Relaxed point defects in Sc3AlN (Pm-3m)

Each is one defect in a periodic cell, named by the atoms that it adds and removes. Nearby atoms may have rearranged, and its site needn't be the most stable one. Unless it was free, the lattice is the bulk crystal's, which may come from another functional.

One N vacancy (Al10N9Sc30), relaxed in r2SCAN:
49
Lattice="8.8077 -4.4039 0 4.4039 8.8077 0 0 4.4039 8.8077" pbc="T T T"
Al 0.006 0.009 0.007
Al 4.396 0.008 0.007
Al 8.816 -0.007 0.004
Al 4.396 4.394 0.007
Sc 8.764 -2.203 2.201
Sc 6.606 0 2.202
Sc 4.448 2.203 2.203
N 6.612 2.2 2.202
Sc 8.806 2.208 2.202
N 11.011 2.208 2.201
Sc 2.2 4.448 2.203
Sc 6.612 4.404 2.2
Sc 11.004 4.403 2.204
Sc 4.404 6.606 2.202
N 6.604 6.599 2.203
Sc 8.809 6.6 2.201
N 11.003 6.608 2.202
Sc 6.608 8.764 2.201
Al 4.395 0.007 4.399
Al 8.815 -0.008 4.397
Sc 2.201 2.2 4.449
Sc 6.61 2.203 4.407
Sc 11.01 2.208 4.406
Al 4.398 4.395 4.397
Al 8.807 4.404 4.406
Sc 6.608 6.6 4.407
Sc 11.004 6.607 4.407
Al 4.412 8.818 4.397
Sc 6.606 -0.001 6.604
Sc 4.407 2.2 6.611
N 6.606 2.202 6.606
Sc 8.805 2.204 6.6
Sc 2.202 4.404 6.606
Sc 6.606 4.404 6.607
Sc 11.01 4.406 6.6
N 2.202 6.605 6.599
Sc 4.407 6.604 6.599
N 6.605 6.606 6.606
Sc 8.808 6.606 6.606
N 11.01 6.605 6.606
Sc 6.605 8.806 6.611
Sc 4.401 11.011 6.613
N 6.606 11.01 6.613
Sc 6.602 2.201 8.804
Sc 2.203 6.607 8.762
Sc 6.612 6.605 8.804
Sc 11.008 6.612 8.804
Al 8.809 8.807 8.806
Sc 6.606 11.004 8.806
